Relaxed structures from a DFT study of interstitial H in GaAl7N8 (Cm)

They can include metastable forms and reference structures, such as a clean host or a free molecule. Learned potentials proposed many of the starting structures, and made any amorphous part.

A periodic cell (Al28Ga4HN32, charge +1), relaxed in r2SCAN:
65
Lattice="-5.0094 -6.2314 -5.3961 5.0094 -6.2314 5.3961 -5.0098 -6.2314 5.3975" pbc="T T T"
Al -5.013 -7.803 -2.685
Al -7.518 -9.352 -1.808
N -4.389 -9.354 -1.841
Al -2.502 -9.351 -1.818
N -4.417 -6.254 -1.784
Al -2.506 -6.24 -1.8
Al -2.473 -3.121 -1.79
N -1.94 -12.446 0.008
N -6.962 -9.353 -0.002
Ga -5.005 -9.342 -0.004
N -1.923 -9.348 -0.006
Al -5.006 -6.243 0.019
N -1.955 -6.235 0.001
Ga -0.006 -6.225 0.002
N -1.897 -3.113 0.009
Al -7.38 -10.938 0.892
N -4.411 -10.941 0.922
Al -2.522 -10.896 0.908
N -4.397 -7.761 0.933
Al -2.509 -7.788 0.909
N 0.612 -7.842 0.917
Al -2.499 -4.672 0.906
N 0.617 -4.643 0.925
N 0.62 -1.57 0.93
N 0.657 -10.788 0.974
H 0.941 -9.923 1.493
N -6.906 -14.02 2.7
Al -5.007 -14.011 2.683
N -1.898 -14.027 2.705
N -6.9 -10.916 2.704
Al -4.997 -10.909 2.714
N -1.922 -10.91 2.706
Al -5.011 -7.794 2.705
N -1.901 -7.799 2.699
Al -0.006 -7.791 2.703
N -1.897 -4.674 2.702
Al 0.002 -4.678 2.701
Al -0.064 -10.954 2.809
N 0.627 -9.367 3.54
N -4.417 -15.576 3.572
N -4.391 -12.471 3.563
Al -2.506 -12.479 3.604
N -4.419 -9.344 3.605
Al -2.521 -9.343 3.599
N -4.379 -6.217 3.569
Al -2.478 -6.235 3.587
N 0.599 -6.239 3.592
Al 2.5 -6.229 3.584
Al -5.067 -15.511 5.308
N -1.903 -12.467 5.399
Al -5.002 -9.352 5.404
N -1.954 -9.351 5.393
Ga -0.001 -9.348 5.399
Ga -5.031 -6.29 5.36
N -1.891 -6.253 5.388
Al 0.02 -6.243 5.387
Al -2.492 -14.015 6.3
Al -2.5 -10.912 6.301
N 0.616 -10.94 6.311
Al -2.491 -7.796 6.304
N 0.624 -7.759 6.306
Al 2.513 -7.796 6.309
N -1.901 -14.02 8.102
N -1.896 -10.91 8.096
Al -0.001 -10.903 8.082

A periodic cell (Al28Ga4HN32, charge -1), relaxed in r2SCAN:
65
Lattice="-5.0094 -6.2314 -5.3961 5.0094 -6.2314 5.3961 -5.0098 -6.2314 5.3975" pbc="T T T"
Al -4.962 -7.778 -2.691
N -4.351 -9.348 -1.844
Al -2.462 -9.348 -1.785
N -4.378 -6.219 -1.796
Al -2.486 -6.208 -1.784
Al -2.454 -3.117 -1.827
N -6.979 -9.348 -0.059
N -1.81 -3.116 -0.09
N -6.905 -12.465 0.006
Al -4.999 -12.45 -0.009
Ga -5.024 -9.349 -0.025
N -1.9 -9.349 0.024
Al 0.004 -9.349 0.022
Al -5 -6.246 -0.009
N -1.961 -6.187 0.028
Ga -0.012 -6.218 0.007
Ga -0.011 -0.016 0.006
Al -7.505 -10.899 0.875
N -4.387 -10.929 0.91
Al -2.491 -10.923 0.908
N 0.619 -10.881 0.926
N -4.387 -7.767 0.91
Al -2.492 -7.774 0.908
N 0.618 -7.816 0.926
N 0.649 -4.642 0.92
N 0.648 -1.592 0.92
Al -2.522 -4.547 0.976
N -6.901 -14.008 2.72
Al -5.002 -14.022 2.706
N -1.811 -13.951 2.744
N -6.887 -10.909 2.67
Al -4.989 -10.906 2.69
N -1.877 -10.894 2.704
Al 0.023 -10.906 2.707
Al -4.989 -7.791 2.689
N -1.877 -7.803 2.704
Al 0.023 -7.791 2.707
N -1.811 -4.746 2.744
Al 0.047 -4.688 2.705
Al -2.533 -15.58 3.447
N -4.463 -15.58 3.637
N -4.372 -12.459 3.56
Al -2.467 -12.45 3.603
N -4.377 -9.348 3.573
Al -2.486 -9.348 3.589
N 0.65 -9.348 3.559
Al 2.524 -6.256 3.611
N -4.371 -6.238 3.56
Al -2.466 -6.247 3.604
N 0.631 -6.246 3.601
N -1.896 -12.463 5.401
Al -4.958 -9.349 5.379
N -1.947 -9.348 5.399
Ga 0.011 -9.348 5.407
N 3.049 -6.278 5.423
Al -2.497 -14.028 6.271
N 0.572 -10.972 6.306
Al -2.475 -10.915 6.312
Al -2.475 -7.782 6.312
N 0.572 -7.725 6.307
Al 2.487 -7.917 6.372
H 1.936 -9.347 7.191
N -1.878 -14.019 8.067
N -1.891 -10.919 8.116
Al 0.007 -10.906 8.102

A periodic cell (Al28Ga4HN32, atomic moments summing to 0.6 μB), relaxed in r2SCAN:
65
Lattice="-5.0094 -6.2314 -5.3961 5.0094 -6.2314 5.3961 -5.0098 -6.2314 5.3975" pbc="T T T"
Al -4.973 -7.789 -2.694
Al -7.504 -9.348 -1.828
N -4.36 -9.349 -1.84
Al -2.466 -9.348 -1.796
N -4.393 -6.228 -1.799
Al -2.492 -6.225 -1.8
Al -2.465 -3.117 -1.814
Al -4.991 -12.453 -0.006
N -6.957 -9.348 -0.014
Ga -5.001 -9.349 -0.007
N -1.887 -9.348 0.009
Al 0.016 -9.348 0.017
Al -4.992 -6.245 -0.006
N -1.945 -6.222 0.005
N -1.857 -3.116 -0.03
Al -7.494 -10.909 0.899
N -4.378 -10.936 0.919
Al -2.484 -10.907 0.906
N 0.632 -10.876 0.923
N -4.378 -7.761 0.92
Al -2.484 -7.789 0.906
N 0.632 -7.82 0.923
Al -2.482 -4.649 0.918
N 0.639 -4.642 0.921
N 0.639 -1.592 0.921
N -6.895 -14.015 2.708
Al -5 -14.015 2.706
N -1.854 -13.999 2.717
N -6.888 -10.91 2.693
Al -4.988 -10.906 2.698
N -1.878 -10.899 2.702
Al 0.022 -10.906 2.701
Al -4.988 -7.791 2.698
N -1.878 -7.796 2.701
Al 0.022 -7.791 2.701
N -1.854 -4.697 2.717
Al 0.036 -4.677 2.702
N -4.422 -15.58 3.613
N -4.367 -12.462 3.557
Al -2.47 -12.455 3.599
N -4.393 -9.348 3.589
Al -2.492 -9.348 3.589
N 0.647 -9.348 3.553
N -4.366 -6.235 3.557
Al -2.47 -6.241 3.599
N 0.617 -6.237 3.597
Al 2.518 -6.24 3.596
Ga -5 -12.461 5.398
N -1.886 -12.462 5.399
Al -4.97 -9.348 5.393
N -1.948 -9.348 5.395
Ga 0.002 -9.349 5.384
Ga -4.999 -6.236 5.398
N -1.886 -6.234 5.399
N 3.065 -6.243 5.401
Al -2.484 -14.019 6.295
Al -2.48 -10.911 6.305
N 0.612 -10.949 6.313
Al -2.48 -7.785 6.305
Al 2.527 -7.815 6.314
N 0.612 -7.748 6.312
H 1.712 -9.348 7.193
N -1.878 -14.018 8.089
N -1.886 -10.913 8.104
Al 0.009 -10.914 8.102

A periodic cell (Al28Ga4HN32, charge +1), relaxed in r2SCAN:
65
Lattice="-5.0094 -6.2314 -5.3961 5.0094 -6.2314 5.3961 -5.0098 -6.2314 5.3975" pbc="T T T"
Al -5.029 -7.768 -2.728
N -4.484 -9.351 -1.861
Al -7.465 -9.35 -1.932
Al -2.595 -9.349 -1.876
N -4.432 -6.227 -1.819
Al -2.533 -6.245 -1.805
H -1.177 -9.33 -0.091
N -1.981 -12.448 -0.01
N -7.147 -9.35 -0.011
Ga -5.08 -9.349 -0.019
N -2.192 -9.347 -0.021
N -1.981 -6.25 -0.008
Ga -0.026 -6.243 -0.019
N -1.917 -3.117 -0.007
Al -0.01 -3.118 -0.009
N -4.488 -10.939 0.909
Al -2.593 -10.945 0.919
N 0.657 -10.914 0.929
N -4.49 -7.76 0.909
Al -2.596 -7.751 0.92
N 0.657 -7.788 0.928
Al -2.522 -4.675 0.876
N 0.598 -4.65 0.9
N 0.598 -1.586 0.9
Al -7.457 -11.013 0.955
N -6.935 -14.031 2.69
Al -5.026 -14.026 2.693
N -1.904 -14.002 2.665
N -6.908 -10.919 2.726
Al -5.022 -10.912 2.719
N -1.923 -10.898 2.673
Al -0.017 -10.897 2.683
Al -5.023 -7.787 2.717
N -1.924 -7.796 2.674
Al -0.018 -7.801 2.683
N -1.907 -4.699 2.664
Al -0.021 -4.701 2.667
N -4.397 -12.475 3.55
N 0.606 -9.349 3.541
N -4.4 -6.223 3.548
N -4.379 -15.582 3.56
Al -2.503 -12.46 3.578
N -4.429 -9.349 3.587
Al -2.528 -9.347 3.577
Al 2.499 -9.35 3.594
Al -2.506 -6.238 3.582
N 0.576 -6.24 3.579
Al 2.475 -6.221 3.589
Al -4.196 -15.583 5.391
N -1.906 -12.436 5.373
Al -0.013 -12.441 5.371
N -1.969 -9.35 5.373
Ga -0.017 -9.349 5.381
N -1.905 -6.264 5.377
Al -0.013 -6.259 5.373
Ga 4.984 -6.226 5.377
Al -2.52 -10.896 6.277
N 0.597 -10.936 6.308
Al -2.52 -7.805 6.279
N 0.598 -7.763 6.31
Al 2.488 -7.791 6.274
Al -2.445 -13.918 6.35
N -1.9 -14.011 8.123
N -1.927 -10.899 8.084
Al -0.018 -10.904 8.088

A periodic cell (Al28Ga4HN32, charge +1), relaxed in r2SCAN:
65
Lattice="-5.0094 -6.2314 -5.3961 5.0094 -6.2314 5.3961 -5.0098 -6.2314 5.3975" pbc="T T T"
Al -5.032 -7.782 -2.709
N -4.411 -9.329 -1.858
Al -2.523 -9.319 -1.831
N -4.436 -6.216 -1.842
Al -2.531 -6.211 -1.84
N -6.995 -9.328 -0.031
Ga -5.043 -9.321 -0.026
N -1.928 -9.333 -0.035
N -1.98 -6.215 -0.037
N -1.924 -3.096 -0.029
Ga -0.108 -12.5 0.105
Al -7.523 -10.889 0.882
N -4.423 -10.906 0.893
Al -2.537 -10.873 0.879
N 0.589 -10.875 0.869
Al -2.521 -7.775 0.859
N 0.598 -7.805 0.882
N -4.415 -7.718 0.905
Al -2.522 -4.654 0.864
N 0.584 -4.629 0.881
N 0.598 -1.595 0.906
N -1.908 -7.796 2.65
N -6.926 -14.001 2.671
Al -5.029 -13.991 2.672
N -1.922 -14.009 2.668
N -6.924 -10.885 2.672
Al -5.026 -10.881 2.672
N -1.914 -10.885 2.664
Al -0.012 -10.883 2.671
Al -5.03 -7.781 2.66
Al -0.003 -7.784 2.655
N -1.914 -4.655 2.664
Al -0.01 -4.645 2.663
N -4.403 -12.438 3.524
N 0.619 -9.327 3.509
Al -2.353 -6.245 3.547
N -4.445 -15.583 3.556
Al -2.525 -15.559 3.557
Al -2.508 -12.444 3.561
N -4.432 -9.303 3.57
Al -2.525 -9.337 3.557
Al 2.511 -9.326 3.564
N 0.551 -6.214 3.562
Al 2.452 -6.205 3.559
N -4.363 -6.13 3.57
H -4.073 -5.272 4.075
Al -0.02 -12.441 5.347
Ga -0.03 -9.316 5.332
Al -5.035 -15.558 5.368
Ga -5.039 -12.449 5.356
N -1.923 -12.445 5.363
Al -5.033 -9.338 5.37
N -1.981 -9.33 5.357
N -1.918 -6.214 5.369
Al -0.006 -6.21 5.379
N 2.999 -6.219 5.366
Al -2.543 -10.893 6.247
Al -2.519 -13.993 6.267
N 0.59 -10.911 6.252
Al -2.513 -7.773 6.273
Al 2.464 -7.792 6.278
N 0.582 -7.747 6.287
Al -0.093 -10.808 7.957
N -1.901 -13.973 8.077
N -1.946 -10.888 8.053

A periodic cell (Al56Ga8HN64, charge +1), relaxed in r2SCAN:
129
Lattice="-10.0192 -6.2314 0.0014 10.0192 -6.2314 -0.0014 -0.0004 -6.2314 10.7936" pbc="T T T"
Al 0.842 -9.347 0.004
N 2.906 -9.348 -0.001
Ga 4.984 -9.347 0.002
N -1.97 -6.234 0.006
Ga -0.016 -6.232 -0.001
N 8.05 -6.229 0.004
Ga 10.003 -6.23 -0.002
N -1.923 -3.116 0.002
Al -0.012 -3.115 0.004
Al -2.562 -10.946 0.937
N 0.672 -10.91 0.945
Al -7.53 -7.799 0.911
N -4.437 -7.754 0.933
N 0.672 -7.784 0.945
N 5.589 -7.762 0.919
Al 7.502 -7.799 0.905
Al -2.565 -7.747 0.939
N -4.431 -4.7 0.92
Al -2.518 -4.664 0.907
Al 2.49 -4.664 0.91
N 5.585 -4.708 0.931
N 0.597 -4.643 0.924
N 0.597 -1.588 0.924
Al 2.58 -11.004 0.966
Al 2.58 -7.691 0.966
N -1.901 -10.899 2.695
Al -0.001 -10.9 2.704
N 3.131 -10.914 2.733
N -6.931 -7.785 2.706
Al -5.034 -7.787 2.714
N -1.901 -7.794 2.695
Al -0.002 -7.794 2.704
N 3.131 -7.78 2.733
Al 5.025 -7.785 2.72
N 8.104 -7.791 2.696
Al 10.007 -7.789 2.702
Al -4.994 -4.678 2.722
N -1.915 -4.671 2.697
Al -0.013 -4.673 2.704
N 3.089 -4.678 2.704
Al 4.986 -4.675 2.712
Al -2.488 -12.462 3.604
N 0.583 -12.461 3.598
Al 2.486 -12.468 3.609
Al -7.517 -9.347 3.603
N -4.426 -9.347 3.596
Al -2.521 -9.347 3.595
N 0.625 -9.347 3.556
Al 2.52 -9.347 3.609
N 5.601 -9.347 3.604
Al 7.502 -9.347 3.595
N -4.382 -6.239 3.563
Al -2.488 -6.232 3.605
N 0.582 -6.233 3.598
Al 2.486 -6.226 3.61
N 5.637 -6.224 3.561
N 0.608 -3.115 3.562
N -1.907 -12.462 5.403
Al -0.003 -12.464 5.4
N 3.047 -12.461 5.398
Ga 5.002 -12.462 5.396
N -6.923 -9.347 5.402
Al -5.014 -9.347 5.398
N -1.963 -9.347 5.394
Ga -0.009 -9.347 5.395
N 3.1 -9.347 5.404
Al 5.006 -9.347 5.404
N 8.053 -9.347 5.394
Ga 10.006 -9.346 5.399
N -1.907 -6.232 5.403
Al -0.003 -6.23 5.401
N 3.048 -6.233 5.398
Ga 5.002 -6.231 5.396
Al -2.508 -14.016 6.3
N 0.607 -13.988 6.325
Al 2.499 -14.017 6.291
Al -7.52 -10.909 6.293
N -4.396 -10.87 6.316
Al -2.505 -10.908 6.304
N 0.601 -10.937 6.322
Al 2.494 -10.901 6.301
N 5.618 -10.873 6.321
Al 7.511 -10.909 6.298
N -4.396 -7.823 6.316
Al -2.505 -7.787 6.304
N 0.601 -7.756 6.322
Al 2.494 -7.793 6.302
N 5.618 -7.82 6.321
N 0.607 -4.705 6.325
Al -0.005 -17.135 8.101
N -1.904 -14.025 8.103
Al -0.005 -14.021 8.102
N 3.128 -14.001 8.079
N -6.891 -10.924 8.08
Al -4.996 -10.916 8.088
N -1.913 -10.909 8.105
Al -0.01 -10.906 8.099
N 3.09 -10.902 8.095
Al 4.984 -10.908 8.088
N 8.115 -10.901 8.101
Al -4.996 -7.778 8.088
N -1.914 -7.785 8.105
Al -0.011 -7.787 8.1
N 3.09 -7.792 8.096
Al 4.984 -7.786 8.088
Al -2.566 -15.578 8.932
Al 2.572 -15.578 8.879
N 5.581 -9.347 8.946
N 0.653 -15.578 8.967
Al -7.512 -12.468 8.989
N -4.422 -12.47 8.993
Al -2.521 -12.468 8.992
N 0.612 -12.468 8.962
Al 2.508 -12.457 8.988
N 5.598 -12.456 8.992
Al 7.498 -12.457 8.991
N -4.422 -9.347 8.968
Al -2.507 -9.347 8.997
N 0.572 -9.347 8.998
Al 2.477 -9.347 8.986
N 0.612 -6.225 8.962
H -1.136 -15.563 10.743
N -2.149 -15.577 10.79
N -6.907 -12.49 10.786
Al -5.012 -12.471 10.785
Al 5.008 -12.454 10.784
N 3.112 -12.436 10.785
N 3.026 -9.347 10.789
Ga 4.972 -9.347 10.792

A periodic cell (Al56Ga8HN64, charge -1), relaxed in r2SCAN:
129
Lattice="-10.0192 -6.2314 0.0014 10.0192 -6.2314 -0.0014 -0.0004 -6.2314 10.7936" pbc="T T T"
N -1.908 -9.347 0.002
Al 0 -9.347 0
Ga 4.995 -9.347 0.008
N 8.039 -6.276 0.017
Ga 9.986 -6.251 0.007
N -1.981 -6.187 0.02
Ga -0.034 -6.211 0.008
Al -2.497 -10.926 0.903
N 0.606 -10.878 0.919
Al 2.504 -10.915 0.9
Al -7.503 -7.787 0.904
N -4.394 -7.76 0.921
Al -2.497 -7.769 0.904
N 0.606 -7.815 0.918
Al 2.504 -7.78 0.9
N 5.567 -7.724 0.901
N -4.453 -4.738 0.902
Al 2.516 -4.675 0.902
N 5.625 -4.702 0.919
N 0.636 -4.637 0.923
N 0.636 -1.593 0.923
Al 7.481 -7.919 0.974
Al -2.538 -4.544 0.975
H -3.114 -3.116 1.797
Al -4.996 -10.91 2.699
N -1.895 -10.891 2.701
Al 0.007 -10.904 2.702
N 3.104 -10.911 2.697
Al 5.005 -10.899 2.692
Al -9.988 -7.778 2.709
N -6.895 -7.783 2.701
Al -4.997 -7.784 2.699
N -1.894 -7.804 2.702
Al 0.007 -7.79 2.702
N 3.104 -7.784 2.697
Al 5.005 -7.795 2.693
N 8.198 -7.72 2.74
N -1.822 -4.743 2.742
Al 0.031 -4.684 2.708
N 3.124 -4.68 2.699
Al 7.471 -9.347 3.445
Al -2.47 -12.454 3.601
Al 2.507 -12.459 3.593
N 0.618 -12.449 3.607
Al -7.484 -9.347 3.596
N -4.413 -9.347 3.599
Al -2.507 -9.347 3.589
N 0.63 -9.347 3.561
Al 2.528 -9.347 3.596
N 5.542 -9.347 3.63
N -4.378 -6.229 3.558
Al -2.471 -6.241 3.601
N 0.618 -6.245 3.607
Al 2.507 -6.236 3.593
N 5.642 -6.233 3.557
N 0.652 -3.115 3.559
N 8.041 -9.348 5.342
N -1.901 -12.455 5.406
Al 0.004 -12.461 5.395
N 3.058 -12.464 5.395
N -6.906 -9.347 5.4
Al -5.002 -9.347 5.399
N -1.959 -9.348 5.393
Ga -0.002 -9.347 5.394
N 3.096 -9.347 5.407
Al 5.007 -9.347 5.409
Ga 9.987 -9.346 5.373
Ga -5.006 -6.229 5.393
N -1.901 -6.24 5.406
Al 0.004 -6.232 5.396
N 3.058 -6.23 5.395
Ga 5.013 -6.233 5.391
Al -2.501 -14.029 6.282
N 0.61 -13.991 6.315
Al 2.504 -14.025 6.3
Al -7.515 -10.9 6.301
N -4.394 -10.871 6.319
Al -2.499 -10.91 6.303
N 0.617 -10.938 6.318
Al 2.508 -10.904 6.304
N 5.623 -10.875 6.321
Al 7.519 -10.897 6.28
N -4.394 -7.822 6.319
Al -2.499 -7.785 6.303
N 0.617 -7.755 6.319
Al 2.508 -7.791 6.304
N 5.623 -7.819 6.32
N 0.61 -4.702 6.315
Al -5 -14.018 8.095
N -1.905 -14.014 8.093
Al -0.007 -14.016 8.095
N 3.105 -14.024 8.096
N -6.914 -10.902 8.097
Al -5.01 -10.901 8.099
N -1.897 -10.911 8.085
Al 0.001 -10.904 8.096
N 3.119 -10.906 8.094
Al 5.019 -10.907 8.093
N 8.115 -10.912 8.092
Al -5.009 -7.793 8.099
N -1.897 -7.784 8.084
Al 0.001 -7.79 8.096
N 3.119 -7.789 8.094
Al -0.007 -4.677 8.094
Al -2.487 -15.579 8.99
N 0.584 -15.578 8.988
Al 2.488 -15.579 8.988
Al -7.508 -12.466 8.993
N -4.419 -12.462 8.985
Al -2.511 -12.45 9.006
N 0.616 -12.461 8.958
Al 2.512 -12.461 8.992
N 5.6 -12.463 8.984
Al 7.508 -12.476 9.004
N -4.385 -9.347 8.956
Al -2.478 -9.347 8.978
N 0.624 -9.347 8.972
Al 2.514 -9.347 8.982
N 5.634 -9.347 8.952
N 0.616 -6.232 8.958
N -1.827 -9.347 10.705
Ga -5.002 -15.578 10.792
N 3.032 -15.579 10.787
N -6.92 -12.471 10.787
Al -5.013 -12.475 10.782
N 3.099 -12.455 10.786
Al 5.006 -12.45 10.781
Al 0.032 -9.347 10.775
N 3.064 -9.347 10.787

A periodic cell (Al56Ga8HN64, atomic moments summing to 0.6 μB), relaxed in r2SCAN:
129
Lattice="-10.0192 -6.2314 0.0014 10.0192 -6.2314 -0.0014 -0.0004 -6.2314 10.7936" pbc="T T T"
N -1.904 -9.348 0.002
Al 0.004 -9.347 0.001
N -6.913 -6.234 0.001
Ga -0.007 -6.226 0.001
N 3.106 -6.23 0
Ga -0.007 -0.004 0.001
Al -2.5 -10.905 0.908
N 0.611 -10.874 0.923
Al 2.504 -10.91 0.904
Al -7.508 -7.787 0.907
N -4.396 -7.758 0.924
Al -2.5 -7.79 0.908
N 0.61 -7.819 0.922
Al 2.504 -7.785 0.905
Al 7.522 -7.808 0.912
N 5.606 -7.746 0.915
N -4.413 -4.716 0.916
Al -2.498 -4.657 0.914
Al 2.511 -4.677 0.906
N 5.623 -4.705 0.922
N 0.622 -4.64 0.924
N 0.622 -1.59 0.924
H -3.295 -3.116 1.799
Al -5.002 -10.908 2.703
N -1.897 -10.899 2.703
Al 0.004 -10.903 2.704
N 3.108 -10.909 2.7
Al 5.002 -10.911 2.703
Al -10 -7.788 2.706
N -6.902 -7.784 2.702
Al -5.002 -7.786 2.704
N -1.897 -7.797 2.703
Al 0.004 -7.791 2.703
N 3.107 -7.786 2.7
Al 5.002 -7.783 2.703
N 8.149 -7.772 2.711
N -1.871 -4.692 2.713
Al 0.019 -4.674 2.705
N 3.117 -4.679 2.7
Al -2.48 -12.459 3.6
N 0.601 -12.459 3.599
Al 2.5 -12.462 3.595
Al -7.488 -9.347 3.599
N -4.416 -9.347 3.597
Al -2.511 -9.348 3.594
N 0.626 -9.347 3.561
Al 2.521 -9.348 3.599
N 5.585 -9.347 3.61
Al 7.514 -9.347 3.577
N -4.379 -6.229 3.561
Al -2.48 -6.237 3.6
N 0.601 -6.234 3.599
Al 2.5 -6.233 3.595
N 5.64 -6.234 3.56
N 0.638 -3.115 3.56
N -1.902 -12.46 5.402
Al 0.005 -12.462 5.396
N 3.056 -12.463 5.396
N -6.908 -9.347 5.402
Al -5.002 -9.347 5.399
N -1.957 -9.347 5.396
Ga -0.002 -9.346 5.396
N 3.105 -9.347 5.403
Al 5.011 -9.347 5.41
N 8.062 -9.348 5.391
Ga -5.01 -6.231 5.398
N -1.902 -6.235 5.402
Al 0.005 -6.231 5.397
N 3.056 -6.232 5.396
Ga 5.009 -6.231 5.396
Ga -0.004 -3.115 5.391
Al -2.502 -14.017 6.3
N 0.613 -13.988 6.32
Al 2.507 -14.024 6.301
Al -7.513 -10.902 6.303
N -4.396 -10.872 6.321
Al -2.502 -10.908 6.303
N 0.613 -10.937 6.32
Al 2.505 -10.903 6.303
N 5.623 -10.873 6.321
Al 7.517 -10.909 6.299
N -4.396 -7.821 6.32
Al -2.502 -7.787 6.303
N 0.612 -7.755 6.321
Al 2.505 -7.791 6.303
N 5.623 -7.82 6.32
N 0.613 -4.705 6.319
Al -5.005 -14.021 8.098
N -1.9 -14.017 8.097
Al 0 -14.017 8.098
N 3.111 -14.026 8.097
N -6.909 -10.901 8.099
Al -5.008 -10.903 8.098
N -1.898 -10.908 8.094
Al 0.002 -10.906 8.098
N 3.114 -10.903 8.096
Al 5.014 -10.904 8.097
N 8.119 -10.91 8.096
Al -5.008 -7.791 8.098
N -1.898 -7.788 8.094
Al 0.002 -7.788 8.099
N 3.115 -7.792 8.096
Al 0 -4.677 8.098
Al -2.487 -15.579 8.993
N 0.587 -15.578 8.992
Al 2.49 -15.579 8.987
Al -7.5 -12.464 8.993
N -4.418 -12.463 8.992
Al -2.513 -12.46 8.989
N 0.623 -12.462 8.958
Al 2.519 -12.463 8.992
N 5.601 -12.463 8.991
Al 7.506 -12.468 8.987
N -4.384 -9.347 8.957
Al -2.485 -9.348 8.989
N 0.601 -9.347 8.988
Al 2.502 -9.348 8.986
N 5.635 -9.347 8.955
N 0.623 -6.232 8.958
N 3.043 -15.579 10.788
Ga 4.991 -15.578 10.783
Al -5.009 -12.473 10.788
N -1.961 -12.46 10.792
Al 5.01 -12.453 10.786
N 8.057 -12.467 10.79
N -1.875 -9.348 10.771
Al 0.021 -9.347 10.79
N 3.056 -9.348 10.79
Ga 5.01 -9.347 10.791

A periodic cell (Al28Ga4HN32, charge +1), relaxed in r2SCAN:
65
Lattice="-5.0094 -6.2314 -5.3961 5.0094 -6.2314 5.3961 -5.0098 -6.2314 5.3975" pbc="T T T"
Al -5.032 -7.78 -2.696
N -4.401 -9.355 -1.858
Al -2.492 -9.341 -1.796
N -4.429 -6.227 -1.811
Al -2.529 -6.218 -1.818
Al -5.026 -12.464 0.013
Ga -0.024 -12.449 -0.004
N -6.983 -9.341 -0.008
Ga -5.029 -9.339 -0.002
N -1.916 -9.333 0.003
Al -0.011 -9.341 0.002
Ga -0.044 -6.277 -0.046
Al -5.01 -6.232 -0.015
N -1.961 -6.202 0.003
N -1.945 -3.107 -0.013
Al -7.528 -10.902 0.897
N -4.411 -10.93 0.909
Al -2.517 -10.893 0.9
N 0.598 -10.865 0.919
Al -2.516 -7.784 0.907
N 0.6 -7.788 0.922
N -4.405 -7.748 0.904
Al -2.541 -4.654 0.908
N 0.593 -1.607 0.911
N 0.64 -4.544 0.973
H 0.907 -3.651 1.455
N -6.926 -14.009 2.701
Al -5.026 -14.014 2.698
N -1.917 -14.02 2.694
N -6.925 -10.901 2.692
Al -5.03 -10.893 2.678
N -1.916 -10.895 2.696
Al -0.018 -10.898 2.694
Al -5.026 -7.769 2.676
N -1.916 -7.783 2.698
Al -0.022 -7.79 2.704
N -1.935 -4.669 2.703
Al -0.073 -4.71 2.803
N 0.602 -9.342 3.547
N -4.437 -15.563 3.6
Al -2.538 -15.565 3.592
Al -2.496 -12.455 3.58
N -4.398 -12.437 3.563
N -4.435 -9.335 3.563
Al -2.525 -9.341 3.581
Al 2.488 -9.341 3.57
N -4.409 -6.229 3.557
Al -2.524 -6.237 3.599
N 0.576 -6.245 3.608
Al 2.487 -6.229 3.588
Al -5.093 -9.269 5.292
N -1.911 -12.471 5.381
N -1.971 -9.344 5.388
Ga -0.013 -9.333 5.385
N -1.923 -6.227 5.394
N 3.035 -6.225 5.391
Al -2.51 -14.015 6.296
Al -2.391 -10.927 6.287
N 0.58 -10.931 6.313
Al -2.51 -7.777 6.296
N 0.594 -7.752 6.321
Al 2.482 -7.777 6.301
N -1.916 -14.01 8.088
N -1.907 -10.904 8.098
Al -0.005 -10.897 8.106

A periodic cell (Al28Ga4HN32, charge +1), relaxed in r2SCAN:
65
Lattice="-5.0094 -6.2314 -5.3961 5.0094 -6.2314 5.3961 -5.0098 -6.2314 5.3975" pbc="T T T"
Al -4.997 -7.805 -2.695
N -4.376 -9.353 -1.834
Al -2.479 -9.35 -1.803
N -4.402 -6.259 -1.782
Al -2.491 -6.248 -1.789
Al -2.475 -3.109 -1.795
N -1.902 -9.369 0.024
N -6.97 -9.343 -0.008
Ga -5.024 -9.34 -0.008
Al -4.997 -6.236 0.016
N -1.949 -6.24 0.007
Ga 0.002 -6.229 0.003
N -1.906 -3.122 0.008
Al -0.01 -3.12 0.021
Al -2.582 -10.95 0.786
Al -7.498 -10.911 0.892
N -4.429 -10.945 0.918
N 0.622 -10.882 0.921
N -4.398 -7.765 0.927
Al -2.51 -7.794 0.908
N 0.611 -7.824 0.919
Al -2.502 -4.676 0.908
N 0.615 -4.645 0.926
N 0.615 -1.591 0.926
H -1.52 -9.994 2.131
N -6.893 -14.018 2.716
Al -4.995 -14.017 2.7
N -1.89 -14.008 2.694
N -6.926 -10.915 2.704
Al -5.028 -10.904 2.702
Al 0.168 -10.939 2.723
N -1.863 -10.822 2.66
Al -5.018 -7.782 2.7
N -1.899 -7.813 2.709
Al 0.013 -7.79 2.704
N -1.894 -4.669 2.7
Al 0.005 -4.676 2.705
N -4.36 -12.442 3.55
N -4.413 -15.576 3.593
Al -2.511 -15.58 3.587
Al -2.484 -12.492 3.611
N 0.634 -9.351 3.562
N -4.443 -9.347 3.607
N -4.383 -6.235 3.559
Al -2.488 -6.224 3.594
N 0.59 -6.236 3.598
Al 2.494 -6.244 3.574
Al -2.58 -9.27 3.686
Al -4.989 -15.584 5.391
N -1.897 -12.447 5.388
Ga -0.001 -9.351 5.401
N -1.958 -9.344 5.423
N 3.05 -6.256 5.379
Ga -5.01 -6.24 5.393
N -1.91 -6.241 5.397
Al -0.015 -6.25 5.391
Al -2.506 -14.019 6.295
Al -2.505 -10.907 6.319
N 0.614 -10.939 6.318
Al -2.502 -7.778 6.325
N 0.613 -7.761 6.316
Al 2.502 -7.806 6.295
N -1.901 -14.019 8.086
N -1.894 -10.914 8.106
Al 0.007 -10.909 8.099
